Relaxed surfaces of ZrRu3C (Pm-3m)

Miller indices refer to the conventional cell with roughly a = 4.1 Å. A slab's termination, or an adsorbate's site, needn't be the most stable one. Unless it was free, the lattice is the bulk crystal's, which may come from another functional.

A (100) slab (4 C, 12 Ru and 4 Zr atoms), relaxed in r2SCAN with the first 10 atoms held:
20
Lattice="4.0722 0 0 0 4.0722 0 0 0 29.2526" pbc="T T F"
Ru 2.036 0 11.572
Ru 0 2.036 11.572
C 2.036 2.036 11.572
Zr 0 0 13.608
Ru 2.036 2.036 13.608
Ru 2.036 0 15.644
Ru 0 2.036 15.644
C 2.036 2.036 15.644
Zr 0 0 17.68
Ru 2.036 2.036 17.68
C 2.036 2.036 7.4
Ru 2.036 0 7.628
Ru 0 2.036 7.628
Zr 0 0 9.456
Ru 2.036 2.036 9.541
Ru 2.036 0 19.733
Ru 0 2.036 19.733
C 2.036 2.036 19.757
Zr 0 0 21.634
Ru 2.036 2.036 21.685

A (111) slab (12 C, 36 Ru and 12 Zr atoms), relaxed in r2SCAN:
60
Lattice="5.7589 0 0 0 9.9747 0 0 0 29.1064" pbc="T T F"
C 0 9.934 7.661
Ru 1.355 0.803 8.764
Ru 4.404 0.803 8.764
Zr 0 3.395 8.754
Ru 2.879 3.448 8.798
Ru 1.522 5.77 8.81
Ru 4.237 5.77 8.81
Zr 2.879 8.233 8.774
Ru 0 8.37 8.772
C 2.879 1.742 9.706
C 0 6.562 9.702
Ru 2.879 0.02 10.982
Ru 1.446 2.505 11.018
Ru 4.313 2.505 11.018
Ru 0 4.973 11.048
Zr 2.879 4.99 11.015
Ru 1.442 7.474 11.022
Ru 4.317 7.474 11.022
Zr 0 9.973 10.989
C 0 3.309 12.201
C 2.879 8.331 12.151
Ru 0 1.666 13.381
Zr 2.879 1.66 13.38
Ru 1.427 4.147 13.404
Ru 4.332 4.147 13.404
Zr 0 6.651 13.398
Ru 2.879 6.669 13.395
Ru 1.447 9.138 13.375
Ru 4.312 9.138 13.375
C 2.879 5.003 14.55
C 0 9.959 14.556
Ru 1.452 0.84 15.702
Ru 4.307 0.84 15.702
Zr 0 3.327 15.727
Ru 2.879 3.321 15.725
Ru 1.433 5.824 15.731
Ru 4.326 5.824 15.731
Ru 0 8.293 15.712
Zr 2.879 8.311 15.709
C 2.879 1.679 16.906
C 0 6.631 16.955
Ru 2.879 0.014 18.059
Ru 1.433 2.482 18.088
Ru 4.326 2.482 18.088
Ru 0 4.968 18.124
Zr 2.879 4.989 18.117
Ru 1.438 7.488 18.085
Ru 4.321 7.488 18.085
Zr 0 9.973 18.092
C 0 3.245 19.4
C 2.879 8.4 19.404
Ru 0 1.539 20.308
Ru 1.524 4.185 20.343
Ru 4.235 4.185 20.343
Ru 2.879 6.592 20.335
Zr 0 6.729 20.332
Ru 1.358 9.192 20.296
Ru 4.401 9.192 20.296
Zr 2.879 1.593 20.353
C 2.879 5.028 21.445

A (110) slab (10 C, 30 Ru and 10 Zr atoms), relaxed in r2SCAN:
50
Lattice="5.7589 0 0 0 8.1443 0 0 0 29.3973" pbc="T T F"
Ru 1.277 6.108 7.694
Ru 4.482 6.108 7.694
C 2.879 6.108 8.749
C 2.879 2.036 8.838
Zr 0 4.123 9.008
Zr 0 8.093 9.008
Ru 2.879 0.054 9.054
Ru 2.879 4.019 9.054
Ru 1.499 2.036 10.409
Ru 4.26 2.036 10.409
Ru 1.422 6.108 10.368
Ru 4.337 6.108 10.368
Ru 0 0.006 11.828
Zr 2.879 0.007 11.797
C 0 2.036 11.77
Ru 0 4.066 11.828
Zr 2.879 4.066 11.797
C 0 6.108 11.804
Ru 1.435 2.036 13.254
Ru 4.324 2.036 13.254
Ru 1.431 6.108 13.276
Ru 4.328 6.108 13.276
Zr 0 0 14.699
Ru 2.879 0 14.699
C 2.879 2.036 14.692
Zr 0 4.072 14.699
Ru 2.879 4.072 14.699
C 2.879 6.108 14.705
Ru 1.431 2.036 16.122
Ru 4.328 2.036 16.122
Ru 1.435 6.108 16.143
Ru 4.324 6.108 16.143
C 0 2.036 17.593
Ru 0 4.079 17.569
Zr 2.879 4.079 17.6
C 0 6.108 17.627
Ru 0 8.138 17.569
Zr 2.879 8.138 17.6
Ru 1.422 2.036 19.029
Ru 4.337 2.036 19.029
Ru 1.499 6.108 18.988
Ru 4.26 6.108 18.988
Ru 2.879 4.126 20.344
Ru 2.879 8.091 20.344
Zr 0 0.051 20.389
Zr 0 4.021 20.389
C 2.879 2.036 20.648
C 2.879 6.108 20.559
Ru 1.277 2.036 21.703
Ru 4.482 2.036 21.703

A (310) slab (16 C, 48 Ru and 16 Zr atoms), relaxed in r2SCAN:
80
Lattice="8.1443 0 0 0 12.8773 0 0 0 25.3019" pbc="T T F"
Ru 2.036 10.157 7.525
Ru 6.108 4.562 7.771
C 6.108 2.578 8.104
C 2.036 2.469 8.175
Ru 0.025 2.581 8.327
Ru 4.047 2.581 8.327
Zr 4.161 8.946 8.339
Zr 8.056 8.946 8.339
Ru 6.108 6.943 8.821
Ru 2.036 7.365 8.809
Ru 2.036 0.655 8.942
Ru 6.108 0.715 8.916
C 2.036 11.493 8.96
C 6.108 11.585 9.204
Zr 4.085 5.108 9.474
Zr 8.132 5.108 9.474
Ru -0.001 11.573 9.48
Ru 4.073 11.573 9.48
Ru 2.036 3.221 10.094
Ru 6.108 3.27 10.13
Ru 2.036 9.722 10.115
Ru 6.108 9.711 10.107
C 6.108 7.721 10.645
Zr 4.076 1.28 10.681
Zr 8.141 1.28 10.681
C 2.036 7.732 10.725
Ru 4.089 7.736 10.748
Ru 8.128 7.736 10.748
Ru 2.036 5.806 11.346
Ru 2.036 12.22 11.344
Ru 6.108 12.221 11.326
Ru 6.108 5.789 11.39
Ru 0.007 3.884 12.015
Ru 4.065 3.884 12.015
Zr 0.005 10.328 11.967
Zr 4.067 10.328 11.967
C 2.036 3.887 12.06
C 6.108 3.872 12.104
Ru 2.036 1.941 12.638
Ru 6.108 8.357 12.649
Ru 6.108 1.922 12.664
Ru 2.036 8.384 12.653
C 2.036 12.868 13.198
C 6.108 12.853 13.242
Zr 4.078 6.412 13.335
Zr 8.139 6.412 13.335
Ru 4.08 12.856 13.287
Ru 8.137 12.856 13.287
Ru 2.036 10.951 13.912
Ru 2.036 4.52 13.976
Ru 6.108 4.521 13.958
Ru 6.108 10.935 13.956
Zr 0.003 2.584 14.621
Zr 4.069 2.584 14.621
Ru 0.017 9.005 14.554
Ru 4.055 9.005 14.554
C 6.108 9.009 14.577
C 2.036 9.02 14.657
Ru 2.036 0.593 15.172
Ru 6.108 0.642 15.208
Ru 2.036 7.029 15.195
Ru 6.108 7.019 15.186
Ru 0.001 5.167 15.822
Ru 4.072 5.167 15.822
Zr 0.013 11.632 15.828
Zr 4.06 11.632 15.828
C 2.036 5.156 16.098
C 6.108 5.248 16.342
Ru 2.036 3.148 16.386
Ru 6.108 3.209 16.36
Ru 6.108 9.375 16.492
Ru 2.036 9.798 16.48
Ru 4.098 1.282 16.975
Ru 8.119 1.282 16.975
Zr 0.089 7.794 16.963
Zr 3.984 7.794 16.963
C 6.108 1.395 17.127
C 2.036 1.285 17.198
Ru 2.036 12.178 17.53
Ru 6.108 6.584 17.776

A (311) slab (18 C, 54 Ru and 18 Zr atoms), relaxed in r2SCAN:
90
Lattice="5.7589 0 0 0 19.1001 0 0 0 26.0502" pbc="T T F"
C 0 17.122 7.611
Ru 2.879 1.699 8.231
Ru 0 11.151 8.198
Zr 0 1.733 8.346
Ru 1.513 6.525 8.316
Ru 4.246 6.525 8.316
Zr 2.879 11.232 8.349
Ru 1.414 16.058 8.3
Ru 4.345 16.058 8.3
C 0 5.288 8.546
C 2.879 14.652 8.466
Zr 0 8.638 9.321
Ru 0 18.24 9.285
Zr 2.879 18.225 9.324
Ru 1.369 3.97 9.444
Ru 4.39 3.97 9.444
Ru 2.879 8.642 9.41
Ru 1.501 13.486 9.402
Ru 4.258 13.486 9.402
C 2.879 2.717 9.823
C 0 12.218 9.776
Ru 1.429 1.322 10.566
Ru 4.33 1.322 10.566
Ru 0 6.109 10.587
Zr 2.879 6.098 10.592
Ru 1.439 10.864 10.572
Ru 4.32 10.864 10.572
Zr 0 15.63 10.577
Ru 2.879 15.621 10.577
C 0 0.023 11.172
C 2.879 9.558 11.161
Zr 0 3.5 11.784
Ru 2.879 3.459 11.819
Ru 1.429 8.266 11.821
Ru 4.33 8.266 11.821
Ru 0 13.012 11.786
Zr 2.879 13.037 11.76
Ru 1.448 17.825 11.784
Ru 4.311 17.825 11.784
C 0 6.954 12.442
C 2.879 16.488 12.391
Ru 0 0.868 13.025
Zr 2.879 0.868 13.025
Ru 1.439 5.642 13.032
Ru 4.32 5.642 13.032
Zr 0 10.418 13.025
Ru 2.879 10.418 13.025
Ru 1.439 15.195 13.019
Ru 4.32 15.195 13.019
C 0 13.883 13.608
C 2.879 4.349 13.659
Ru 1.429 12.571 14.229
Ru 4.33 12.571 14.229
Ru 2.879 17.377 14.231
Ru 1.448 3.011 14.266
Ru 4.311 3.011 14.266
Ru 0 7.824 14.264
Zr 2.879 7.799 14.29
Zr 0 17.337 14.267
C 0 1.714 14.878
C 2.879 11.278 14.889
Ru 1.429 0.414 15.484
Ru 4.33 0.414 15.484
Zr 0 5.206 15.474
Ru 2.879 5.215 15.473
Ru 1.439 9.973 15.478
Ru 4.32 9.973 15.478
Ru 0 14.728 15.463
Zr 2.879 14.738 15.459
C 2.879 18.12 16.227
C 0 8.619 16.274
Ru 1.501 7.35 16.649
Ru 4.258 7.35 16.649
Ru 2.879 12.194 16.64
Ru 1.369 16.867 16.606
Ru 4.39 16.867 16.606
Zr 2.879 2.612 16.726
Zr 0 12.198 16.729
Ru 0 2.596 16.765
C 0 15.548 17.504
C 2.879 6.185 17.584
Zr 0 0.003 17.704
Zr 2.879 9.605 17.701
Ru 1.513 14.311 17.734
Ru 4.246 14.311 17.734
Ru 2.879 0.037 17.819
Ru 1.414 4.778 17.751
Ru 4.345 4.778 17.751
Ru 0 9.686 17.853
C 0 3.714 18.439

A (221) slab (8 C, 24 Ru and 8 Zr atoms), relaxed in r2SCAN with the first 13 atoms held:
40
Lattice="5.7589 0 0 2.8795 8.6384 0 0 0 25.8591" pbc="T T F"
C 2.879 0 11.572
Ru 1.44 4.319 11.572
Ru 4.319 4.319 11.572
Ru 2.879 1.92 12.251
Zr 5.759 1.92 12.251
C 2.879 3.839 12.93
Ru 4.319 8.158 12.93
Ru 7.199 8.158 12.93
Ru 2.879 5.759 13.608
Zr 5.759 5.759 13.608
Ru 1.44 3.359 14.287
Ru 4.319 3.359 14.287
C 2.879 7.679 14.287
Ru 1.568 1.406 7.687
Ru 4.19 1.406 7.687
Ru 2.879 7.625 8.349
Zr 5.759 7.688 8.263
C 5.759 0.92 8.685
Ru 4.257 5.344 8.947
Ru 7.26 5.344 8.947
Zr 2.879 2.903 9.548
Ru 5.759 2.825 9.609
C 5.759 4.769 10.058
Ru 1.446 0.473 10.238
Ru 4.313 0.473 10.238
Zr 2.879 6.697 10.854
Ru 5.759 6.716 10.89
Zr 2.879 0.954 14.988
Ru 5.759 0.963 15.001
C 5.759 2.951 15.719
Ru 4.314 7.176 15.657
Ru 7.204 7.176 15.657
Zr 2.879 4.819 16.208
Ru 5.759 4.892 16.217
Ru 1.49 2.294 16.969
Ru 4.269 2.294 16.969
C 5.759 6.607 17.128
Zr 5.759 0.014 17.446
Ru 5.759 8.583 17.468
C 2.879 1.771 18.19

A (221) slab (16 C, 48 Ru and 16 Zr atoms), relaxed in r2SCAN:
80
Lattice="5.7589 0 0 0 17.2767 0 0 0 25.8591" pbc="T T F"
Ru 2.879 0.042 7.69
Zr 0 17.183 7.728
C 2.879 1.918 8.091
Ru 1.273 6.118 8.305
Ru 4.486 6.118 8.305
C 0 10.638 8.324
Ru 1.513 14.983 8.315
Ru 4.246 14.983 8.315
Ru 2.879 3.708 8.94
Zr 0 3.818 8.929
Ru 0 12.462 8.985
Zr 2.879 12.591 8.954
C 2.879 5.746 9.298
C 0 14.433 9.411
Ru 1.477 1.414 9.599
Ru 4.282 1.414 9.599
Ru 1.378 10.16 9.58
Ru 4.381 10.16 9.58
Zr 0 7.639 10.163
Ru 2.879 7.612 10.234
Zr 2.879 16.32 10.215
Ru 0 16.32 10.268
C 2.879 9.529 10.814
C 0 0.957 10.907
Ru 1.438 5.259 10.853
Ru 4.321 5.259 10.853
Ru 1.445 13.915 10.919
Ru 4.314 13.915 10.919
Zr 0 11.514 11.546
Ru 2.879 11.507 11.532
Ru 0 2.87 11.562
Zr 2.879 2.884 11.561
C 0 4.816 12.209
Ru 1.457 9.107 12.227
Ru 4.302 9.107 12.227
Ru 1.438 0.483 12.29
Ru 4.321 0.483 12.29
C 2.879 13.411 12.267
Ru 0 6.735 12.878
Zr 2.879 6.72 12.864
Ru 2.879 15.341 12.981
Zr 0 15.355 12.995
Ru 1.442 4.316 13.569
Ru 4.317 4.316 13.569
C 0 8.665 13.592
Ru 1.422 12.969 13.632
Ru 4.337 12.969 13.632
C 2.879 17.26 13.65
Zr 0 1.915 14.298
Ru 2.879 1.929 14.297
Ru 0 10.569 14.328
Zr 2.879 10.562 14.313
Ru 1.434 8.161 14.94
Ru 4.325 8.161 14.94
C 2.879 3.842 14.952
C 0 12.547 15.045
Ru 1.442 16.817 15.006
Ru 4.317 16.817 15.006
Zr 0 5.756 15.644
Ru 2.879 5.756 15.591
Ru 0 14.464 15.625
Zr 2.879 14.437 15.696
Ru 1.402 3.385 16.261
Ru 4.357 3.385 16.261
Ru 1.501 11.916 16.279
Ru 4.258 11.916 16.279
C 2.879 7.642 16.448
C 0 16.33 16.561
Zr 2.879 0.981 16.93
Ru 0 1.091 16.919
Zr 0 9.484 16.905
Ru 2.879 9.614 16.874
Ru 1.367 7.093 17.544
Ru 4.392 7.093 17.544
C 2.879 11.438 17.535
Ru 1.606 15.958 17.555
Ru 4.153 15.958 17.555
C 0 2.881 17.768
Zr 2.879 4.893 18.131
Ru 0 4.757 18.169

A (111) slab (6 C, 18 Ru and 6 Zr atoms), relaxed in r2SCAN with the first 10 atoms held:
30
Lattice="5.7589 0 0 2.8795 4.9874 0 0 0 27.9309" pbc="T T F"
C 2.879 1.662 12.202
Ru 1.44 0.831 13.378
Ru 4.319 0.831 13.378
Ru 2.879 3.325 13.378
Zr 5.759 3.325 13.378
C 0 0 14.553
Zr 2.879 1.662 15.729
Ru 5.759 1.662 15.729
Ru 4.319 4.156 15.729
Ru 7.199 4.156 15.729
C 0 0 7.639
Ru 5.759 1.577 8.758
Zr 2.879 1.662 8.776
Ru 4.245 4.199 8.758
Ru 7.272 4.199 8.758
C 5.759 3.325 9.776
Zr 0 0 11.001
Ru 2.879 0.012 10.997
Ru 1.45 2.488 10.997
Ru 4.309 2.488 10.997
C 5.759 3.325 16.952
Zr 0 0 18.105
Ru 2.879 0.004 18.082
Ru 1.443 2.492 18.082
Ru 4.316 2.492 18.082
C 2.879 1.662 19.48
Ru 1.357 0.783 20.299
Ru 4.402 0.783 20.299
Ru 2.879 3.421 20.299
Zr 5.759 3.325 20.379

A (211) slab (14 C, 42 Ru and 14 Zr atoms), relaxed in r2SCAN with the first 24 atoms held:
70
Lattice="5.7589 0 0 0 14.1064 0 0 0 26.6372" pbc="T T F"
Ru 1.44 4.702 11.656
Ru 4.319 4.702 11.656
Ru 1.44 11.755 11.656
Ru 4.319 11.755 11.656
Ru 0 0 12.487
Zr 2.879 0 12.487
C 2.879 3.527 12.487
Ru 0 7.053 12.487
Zr 2.879 7.053 12.487
C 2.879 10.58 12.487
Ru 1.44 2.351 13.319
Ru 4.319 2.351 13.319
Ru 1.44 9.404 13.319
Ru 4.319 9.404 13.319
C 0 1.176 14.15
Zr 0 4.702 14.15
Ru 2.879 4.702 14.15
C 0 8.229 14.15
Zr 0 11.755 14.15
Ru 2.879 11.755 14.15
Ru 1.44 0 14.981
Ru 4.319 0 14.981
Ru 1.44 7.053 14.981
Ru 4.319 7.053 14.981
Ru 2.879 14.095 7.641
Zr 0 0.111 7.713
C 0 10.349 7.671
Ru 1.346 2.347 8.473
Ru 4.412 2.347 8.473
Ru 1.424 9.418 8.518
Ru 4.335 9.418 8.518
C 2.879 1.287 9.014
C 2.879 8.05 8.973
Ru 0 11.72 9.133
Ru 0 4.554 9.248
Zr 2.879 4.677 9.221
Zr 2.879 11.719 9.183
Ru 1.436 14.09 10.009
Ru 4.323 14.09 10.009
Ru 1.496 7.084 10.07
Ru 4.263 7.084 10.07
C 0 5.889 10.669
Zr 0 2.362 10.822
Ru 2.879 2.367 10.835
Zr 0 9.393 10.83
Ru 2.879 9.409 10.848
C 0 12.95 10.814
Ru 0 2.331 15.849
Zr 2.879 2.341 15.831
C 2.879 5.888 15.825
Ru 0 9.385 15.822
Zr 2.879 9.415 15.808
C 2.879 12.839 15.889
Ru 1.374 11.714 16.561
Ru 4.384 11.714 16.561
Ru 1.437 4.722 16.652
Ru 4.322 4.722 16.652
Zr 0 14.09 17.349
Ru 2.879 0.089 17.422
Ru 2.879 7.122 17.391
Zr 0 7.12 17.538
C 0 3.537 17.617
C 0 10.573 17.656
Ru 1.516 9.382 18.116
Ru 4.243 9.382 18.116
Ru 1.536 2.361 18.2
Ru 4.223 2.361 18.2
Zr 2.879 4.914 18.888
C 2.879 1.189 18.981
Ru 0 4.8 19.028

A (221) slab (8 C, 24 Ru and 8 Zr atoms), relaxed in r2SCAN with the first 15 atoms held:
40
Lattice="5.7589 0 0 2.8795 8.6384 0 0 0 25.1804" pbc="T T F"
Zr 2.879 6.719 10.893
Ru 5.759 6.719 10.893
C 2.879 0 11.572
Ru 1.44 4.319 11.572
Ru 4.319 4.319 11.572
Ru 2.879 1.92 12.251
Zr 5.759 1.92 12.251
C 2.879 3.839 12.93
Ru 4.319 8.158 12.93
Ru 7.199 8.158 12.93
Ru 2.879 5.759 13.608
Zr 5.759 5.759 13.608
Ru 1.44 3.359 14.287
Ru 4.319 3.359 14.287
C 2.879 7.679 14.287
Ru 1.597 1.372 7.661
Ru 4.161 1.372 7.662
C 2.88 5.857 7.662
Ru 2.88 7.66 8.313
Zr 5.759 7.747 8.267
C 5.759 1.063 8.688
Ru 4.249 5.353 8.926
Ru 7.269 5.353 8.926
Zr 2.879 2.856 9.533
Ru 5.759 2.854 9.625
Ru 1.448 0.492 10.218
Ru 4.311 0.492 10.218
C 5.759 4.776 10.173
Zr 2.879 0.959 15.005
Ru 5.759 0.958 14.956
Ru 4.342 7.188 15.61
Ru 7.176 7.188 15.61
C 5.757 2.931 15.826
Zr 2.88 4.749 16.234
Ru 5.761 4.901 16.224
Ru 1.506 2.311 16.894
Ru 4.252 2.309 16.896
C 5.756 6.708 17.093
Zr 5.758 0.098 17.468
Ru 5.758 8.589 17.499

A (310) slab (8 C, 24 Ru and 8 Zr atoms), relaxed in r2SCAN with the first 15 atoms held:
40
Lattice="4.0722 0 0 0 12.8773 0 0 0 24.658" pbc="T T F"
Zr 0 1.288 10.719
Ru 0 7.726 10.719
C 2.036 7.726 10.719
Ru 2.036 5.795 11.363
Ru 2.036 12.233 11.363
Ru 0 3.863 12.007
C 2.036 3.863 12.007
Zr 0 10.302 12.007
Ru 2.036 1.932 12.651
Ru 2.036 8.37 12.651
Ru 0 0 13.295
C 2.036 0 13.295
Zr 0 6.439 13.295
Ru 2.036 4.507 13.939
Ru 2.036 10.946 13.939
Ru 2.036 10.615 7.588
Ru 2.036 4.513 7.715
C 2.036 2.56 8.031
Ru 0 2.666 8.303
Zr 0 8.988 8.27
Ru 2.036 0.738 8.914
Ru 2.036 7.031 8.853
C 2.036 11.649 9.193
Zr 0 5.133 9.419
Ru 0 11.529 9.523
Ru 2.036 3.236 10.113
Ru 2.036 9.661 10.105
Zr 0 2.57 14.602
Ru 0 8.997 14.603
C 2.036 9.01 14.615
Ru 2.036 7.012 15.206
Ru 2.036 0.575 15.287
Ru 0 5.146 15.785
Zr 0 11.611 15.806
C 2.036 5.172 16.099
Ru 2.036 3.186 16.34
Ru 2.036 9.522 16.469
Zr 0 7.696 16.891
Ru 0 1.368 16.968
C 2.036 1.387 17.164
